Relaxed structures: P3121 AlPO4(10-10) on Pna21 ZnSiN2(010)

1 cell of AlPO4(10-10) on 2 of ZnSiN2(010), with [1-210] along [001]; the film is strained by +2.6% and −3.9% in the plane and +0.3% along its normal. The learned potential PET-MAD placed the film on the substrate, for up to three pairs of terminations. DFT then relaxed up to 6 Å on each side of the interface, with the rest of the substrate held and the rest of the film rigid, and the same atoms of each slab alone.

The interface (15 Al, 48 N, 60 O, 15 P, 24 Si and 24 Zn atoms), relaxed in r2SCAN+rVV10:
186
Lattice="5.0186 0 0 0 10.4577 0 0 0 56" pbc="T T F"
N 3.021 2.119 6.9
N 3.021 7.348 6.9
Zn 4.898 2.077 7.193
Zn 4.898 7.306 7.193
N 0.799 0.33 7.3
N 0.799 5.558 7.3
Si 2.425 0.675 7.407
Si 2.425 5.904 7.407
N 3.295 4.924 8.491
N 3.295 10.153 8.491
Zn 2.499 3.094 8.583
Zn 2.499 8.322 8.583
Si 0.018 4.845 8.655
Si 0.018 10.074 8.655
N 0.479 3.181 8.83
N 0.479 8.41 8.83
N 0.472 0.561 10.071
N 0.472 5.79 10.071
Si 5.011 2.239 10.228
Si 5.011 7.468 10.228
Zn 2.509 0.447 10.271
Zn 2.509 5.676 10.271
N 3.272 2.33 10.375
N 3.272 7.559 10.375
N 0.766 2.91 11.626
N 0.766 8.138 11.626
Si 2.505 2.994 11.78
Zn 0 4.793 11.787
Si 2.505 8.223 11.78
Zn 0 10.021 11.787
N 2.985 4.665 11.951
N 2.985 9.894 11.951
N 2.985 2.051 13.176
N 2.985 7.28 13.176
Si 2.506 0.38 13.344
Zn 0 2.178 13.348
Si 2.506 5.609 13.344
Zn 0 7.407 13.348
N 0.771 0.291 13.508
N 0.771 5.52 13.508
N 3.28 4.938 14.742
N 3.28 10.166 14.742
Zn 2.51 3.051 14.902
Si 5.015 4.849 14.906
Zn 2.51 8.28 14.902
Si 5.015 10.078 14.906
N 0.476 3.178 15.073
N 0.476 8.407 15.073
N 0.476 0.563 16.299
N 0.476 5.792 16.299
Zn 2.51 0.436 16.47
Si 5.015 2.235 16.466
Zn 2.51 5.665 16.47
Si 5.015 7.463 16.466
N 3.28 2.323 16.63
N 3.28 7.552 16.63
N 0.771 2.906 17.864
N 0.771 8.134 17.864
Si 2.506 2.994 18.028
Zn 0 4.792 18.024
Si 2.506 8.223 18.028
Zn 0 10.021 18.024
N 2.985 4.665 18.195
N 2.985 9.894 18.195
N 2.984 2.047 19.415
N 2.987 7.279 19.422
Si 2.507 0.371 19.592
Zn 5.012 2.164 19.576
Si 2.5 5.615 19.591
Zn 0.002 7.419 19.597
N 0.77 0.292 19.741
N 0.762 5.522 19.757
N 3.258 4.938 21.009
N 3.285 10.175 20.985
Zn 2.465 3.051 21.076
Si 5.001 4.85 21.15
Si 0.001 10.075 21.144
Zn 2.543 8.291 21.162
N 0.438 3.17 21.298
N 0.499 8.402 21.302
N 0.478 0.578 22.524
N 0.475 5.767 22.57
Si 4.982 2.211 22.696
Zn 2.483 5.756 22.725
Si 0.073 7.482 22.747
Zn 2.493 0.4 22.793
N 3.243 2.341 22.858
N 3.346 7.526 22.876
Si 2.313 3.172 23.97
N 0.684 2.943 24.073
N 0.909 8.184 24.07
Zn 4.806 4.73 24.192
Si 2.594 8.406 24.193
Zn 4.974 9.922 24.201
N 3.081 9.981 24.415
N 2.856 4.609 24.624
O 3.336 7.472 25.509
O 0.429 5.962 25.807
Al 2.018 5.07 26.222
P 4.26 6.738 26.459
O 3.339 5.76 27.199
O 1.341 3.977 27.335
O 4.883 7.699 27.484
O 4.718 2.122 27.839
P 0.727 3.018 28.367
O 1.944 2.345 29.054
Al 0.316 7.779 29.111
O 2.01 7.313 29.293
O 0.15 3.974 29.518
O 0.074 9.274 29.863
O 4.286 6.531 30.197
O 4.349 1.109 30.419
Al 2.72 1.724 30.418
P 2.735 6.836 30.546
Al 0.325 5 30.831
P 0.22 10.433 30.863
O 1.676 0.399 31
O 1.994 5.612 31.069
O 2.742 7.935 31.584
O 2.838 2.95 31.694
O 4.756 9.909 32.221
O 4.647 4.564 32.377
P 3.752 3.409 32.824
Al 3.736 8.637 32.824
O 4.641 2.249 33.273
O 4.752 7.362 33.429
O 2.858 3.88 33.964
O 2.765 9.221 34.135
O 1.903 1.054 34.575
O 1.697 6.391 34.569
Al 0.286 1.657 34.761
P 0.273 6.889 34.774
Al 2.795 5.164 35.137
P 2.782 10.387 35.124
O 4.207 0.43 35.33
O 4.413 5.766 35.325
O 0.254 8.059 35.76
O 0.35 2.944 35.93
O 2.247 9.909 36.469
O 2.138 4.564 36.625
P 1.243 3.409 37.072
Al 1.226 8.637 37.072
O 2.132 2.249 37.521
O 2.243 7.362 37.677
O 0.349 3.88 38.212
O 0.256 9.221 38.383
O 4.412 1.054 38.823
O 4.207 6.391 38.817
Al 2.795 1.657 39.009
P 2.782 6.889 39.022
Al 0.285 5.164 39.385
P 0.273 10.387 39.372
O 1.697 0.43 39.578
O 1.904 5.766 39.573
O 2.764 8.059 40.008
O 2.859 2.944 40.178
O 4.756 9.909 40.717
O 4.647 4.564 40.873
P 3.752 3.409 41.321
Al 3.736 8.637 41.32
O 4.641 2.249 41.769
O 4.752 7.362 41.925
O 2.857 3.888 42.459
O 2.82 9.343 42.635
O 2.033 1.203 43.088
O 1.662 6.403 43.13
Al 0.37 1.824 43.278
P 0.234 6.895 43.297
P 2.805 0.012 43.646
Al 2.745 5.127 43.707
O 4.335 5.827 43.856
O 4.344 0.362 43.996
O 0.191 8.104 44.241
O 0.198 3.075 44.404
O 2.106 10.036 44.934
Al 0.393 9.55 45.109
O 2.072 4.524 45.152
P 0.966 3.588 45.691
O 1.751 2.283 46.122
O 0.099 4.151 46.724
O 4.922 9.61 46.705
Al 2.273 1.404 47.465
O 3.933 1.189 47.646
P 4.766 10.373 48.081
O 1.168 0.502 48.363
O 4.171 9.572 49.133

The strained slab of P3121 AlPO4(10-10) alone (15 Al, 60 O and 15 P atoms), relaxed in r2SCAN+rVV10:
90
Lattice="5.0186 0 0 0 10.4577 0 0 0 38.4" pbc="T T F"
O 3.246 6.197 7.531
O 0.653 5.982 8.301
Al 2.138 5.11 8.551
P 4.244 6.301 8.696
O 1.506 3.571 8.918
O 4.369 7.68 9.415
O 3.531 5.341 9.686
O 4.46 2.416 9.818
P 0.745 2.997 10.143
O 1.762 2.058 10.827
Al 0.16 7.799 10.926
O 1.829 7.2 11.103
O 0.61 4.202 11.201
O 0.113 9.339 11.614
O 4.183 6.561 12.064
O 4.347 1.144 12.216
Al 2.692 1.687 12.194
P 2.622 6.863 12.374
Al 0.306 5.049 12.625
P 0.211 0.003 12.663
O 1.66 0.408 12.895
O 1.92 5.707 13.063
O 2.646 8.074 13.282
O 2.777 2.975 13.415
O 4.673 9.914 13.973
O 4.564 4.569 14.13
P 3.669 3.413 14.577
Al 3.652 8.642 14.577
O 4.558 2.254 15.026
O 4.669 7.367 15.181
O 2.775 3.884 15.716
O 2.682 9.226 15.888
O 1.82 1.058 16.328
O 1.614 6.395 16.322
Al 0.202 1.661 16.514
P 0.189 6.894 16.527
Al 2.711 5.168 16.89
P 2.699 10.392 16.877
O 4.123 0.434 17.083
O 4.33 5.77 17.078
O 0.171 8.063 17.512
O 0.267 2.949 17.683
O 2.164 9.914 18.221
O 2.054 4.569 18.378
P 1.16 3.413 18.825
Al 1.143 8.642 18.825
O 2.049 2.254 19.274
O 2.16 7.367 19.43
O 0.266 3.884 19.964
O 0.172 9.226 20.136
O 4.329 1.058 20.576
O 4.123 6.395 20.57
Al 2.712 1.661 20.762
P 2.699 6.894 20.775
Al 0.202 5.168 21.138
P 0.189 10.392 21.125
O 1.614 0.434 21.331
O 1.821 5.77 21.326
O 2.68 8.063 21.76
O 2.776 2.949 21.931
O 4.673 9.914 22.47
O 4.564 4.569 22.626
P 3.669 3.413 23.073
Al 3.652 8.642 23.073
O 4.558 2.254 23.522
O 4.669 7.367 23.678
O 2.774 3.893 24.211
O 2.737 9.348 24.387
O 1.95 1.208 24.84
O 1.579 6.407 24.883
Al 0.287 1.829 25.03
P 0.15 6.899 25.05
P 2.722 0.017 25.398
Al 2.662 5.132 25.46
O 4.252 5.831 25.609
O 4.261 0.367 25.749
O 0.108 8.109 25.993
O 0.114 3.079 26.157
O 2.022 10.04 26.687
O 1.989 4.529 26.905
Al 0.31 9.555 26.861
P 0.882 3.593 27.444
O 1.668 2.288 27.874
O 0.016 4.156 28.477
O 4.839 9.614 28.457
Al 2.19 1.409 29.218
O 3.85 1.194 29.399
P 4.683 10.378 29.834
O 1.085 0.507 30.116
O 4.087 9.577 30.886

The interface (15 Al, 48 N, 60 O, 15 P, 24 Si and 24 Zn atoms), relaxed in r2SCAN+rVV10:
186
Lattice="5.0186 0 0 0 10.4577 0 0 0 56" pbc="T T F"
N 0.751 2.886 6.842
N 0.751 8.115 6.842
Zn 4.914 4.562 7.154
N 3.003 4.673 7.227
Zn 4.914 9.791 7.154
N 3.003 9.901 7.227
Si 2.286 3.154 7.326
Si 2.286 8.383 7.326
N 3.003 2.047 8.413
N 3.003 7.276 8.413
Zn 5.012 2.131 8.52
Zn 5.012 7.36 8.52
Si 2.498 0.385 8.584
Si 2.498 5.614 8.584
N 0.764 0.284 8.758
N 0.764 5.513 8.758
N 3.273 4.958 10.007
N 3.273 10.187 10.007
Zn 2.506 3.071 10.195
Si 5.015 4.846 10.168
Zn 2.506 8.3 10.195
Si 5.015 10.075 10.168
N 0.473 3.169 10.316
N 0.473 8.397 10.316
N 0.478 0.561 11.558
N 0.478 5.79 11.558
Zn 2.509 0.439 11.734
Si 0 2.233 11.715
Zn 2.509 5.668 11.734
Si 0 7.462 11.715
N 3.28 2.323 11.882
N 3.28 7.552 11.882
N 0.771 2.906 13.116
N 0.771 8.134 13.116
Si 2.506 2.994 13.28
Zn 0 4.792 13.276
Si 2.506 8.223 13.28
Zn 0 10.021 13.276
N 2.985 4.665 13.447
N 2.985 9.894 13.447
N 2.985 2.051 14.673
N 2.985 7.28 14.673
Si 2.506 0.38 14.84
Zn 0 2.178 14.844
Si 2.506 5.609 14.84
Zn 0 7.407 14.844
N 0.771 0.291 15.004
N 0.771 5.52 15.004
N 3.28 4.938 16.238
N 3.28 10.166 16.238
Zn 2.51 3.051 16.398
Si 5.015 4.849 16.402
Zn 2.51 8.28 16.398
Si 5.015 10.078 16.402
N 0.476 3.178 16.569
N 0.476 8.407 16.569
N 0.476 0.563 17.795
N 0.476 5.792 17.795
Zn 2.51 0.436 17.966
Si 5.015 2.235 17.962
Zn 2.51 5.665 17.966
Si 5.015 7.463 17.962
N 3.28 2.323 18.126
N 3.28 7.552 18.126
N 0.773 2.895 19.36
N 0.774 8.145 19.36
Si 2.508 2.98 19.529
Zn 5.018 4.769 19.481
Si 2.511 8.242 19.532
Zn 0.001 10.04 19.542
N 2.993 4.663 19.656
N 2.987 9.903 19.706
N 2.989 2.035 20.912
Si 2.507 5.623 21.025
N 2.981 7.316 20.959
Si 2.502 0.372 21.116
Zn 0.005 2.153 21.087
Zn 5.017 7.418 21.055
N 0.772 5.547 21.156
N 0.764 0.25 21.287
N 3.304 4.94 22.39
Si 0.014 4.825 22.545
N 3.267 10.153 22.546
Zn 2.527 3.06 22.674
N 0.51 3.198 22.737
Zn 2.474 8.331 22.777
Si 5.007 10.172 22.771
N 0.462 8.465 22.955
N 0.525 5.791 23.876
Zn 2.443 5.627 23.991
Si 4.836 7.277 23.96
N 0.506 0.686 24.075
Zn 2.43 0.795 24.128
Si 4.933 2.307 24.143
N 3.297 2.448 24.349
N 3.342 7.319 24.699
O 0.697 3.169 25.422
O 2.192 5.138 26.04
P 0.943 4.312 26.379
Al 3.496 6.45 26.404
O 4.752 5.191 26.663
O 4.691 7.902 27.122
O 1.223 3.615 27.755
O 2.918 6.727 28.178
P 4.008 7.782 28.457
O 3.388 9.085 28.996
Al 0.24 3.614 29.117
O 3.592 4.15 29.355
O 4.986 7.312 29.597
O 0.296 2.108 29.922
O 1.258 4.838 30.281
O 1.121 10.267 30.337
Al 2.744 9.65 30.478
P 2.803 4.491 30.607
P 0.239 0.924 30.878
Al 0.131 6.247 30.905
O 3.822 0.446 31.069
O 3.517 5.644 31.305
O 2.747 3.29 31.534
O 2.655 8.371 31.688
O 0.767 1.398 32.236
O 0.876 6.743 32.393
Al 1.788 2.67 32.84
P 1.771 7.898 32.84
O 0.882 9.058 33.289
O 0.771 3.945 33.445
O 2.665 7.428 33.979
O 2.758 2.086 34.151
O 3.826 4.916 34.585
O 3.62 10.253 34.591
P 0.232 4.418 34.79
Al 0.219 9.65 34.777
P 2.741 0.92 35.14
Al 2.729 6.144 35.153
O 1.317 0.42 35.346
O 1.11 5.542 35.341
O 0.251 3.249 35.775
O 0.155 8.363 35.946
O 3.277 1.398 36.485
O 3.386 6.743 36.641
Al 4.297 2.67 37.088
P 4.28 7.898 37.088
O 3.392 9.058 37.537
O 3.28 3.945 37.693
O 0.156 7.428 38.227
O 0.249 2.086 38.399
O 1.317 4.916 38.833
O 1.111 10.253 38.839
P 2.742 4.418 39.038
Al 2.728 9.65 39.025
P 0.232 0.92 39.388
Al 0.219 6.144 39.401
O 3.826 0.42 39.594
O 3.619 5.542 39.589
O 2.76 3.249 40.023
O 2.664 8.363 40.194
O 0.767 1.398 40.733
O 0.876 6.743 40.889
Al 1.788 2.67 41.336
P 1.771 7.898 41.336
O 0.882 9.058 41.785
O 0.771 3.945 41.941
O 2.666 7.419 42.474
O 2.703 1.964 42.65
O 3.861 4.904 43.146
O 3.49 10.104 43.103
P 0.271 4.412 43.313
Al 0.135 9.483 43.293
P 2.718 0.837 43.661
Al 2.778 6.18 43.723
O 1.188 5.481 43.872
O 1.18 0.487 44.012
O 0.314 3.203 44.256
O 0.307 8.232 44.42
O 3.418 1.272 44.95
Al 0.112 1.757 45.124
O 3.451 6.783 45.168
P 4.558 7.719 45.707
O 3.772 9.024 46.137
O 0.602 1.698 46.72
O 0.406 7.156 46.74
Al 3.25 9.903 47.481
O 1.59 10.118 47.662
P 0.757 0.934 48.097
O 4.356 0.348 48.379
O 1.353 1.735 49.149
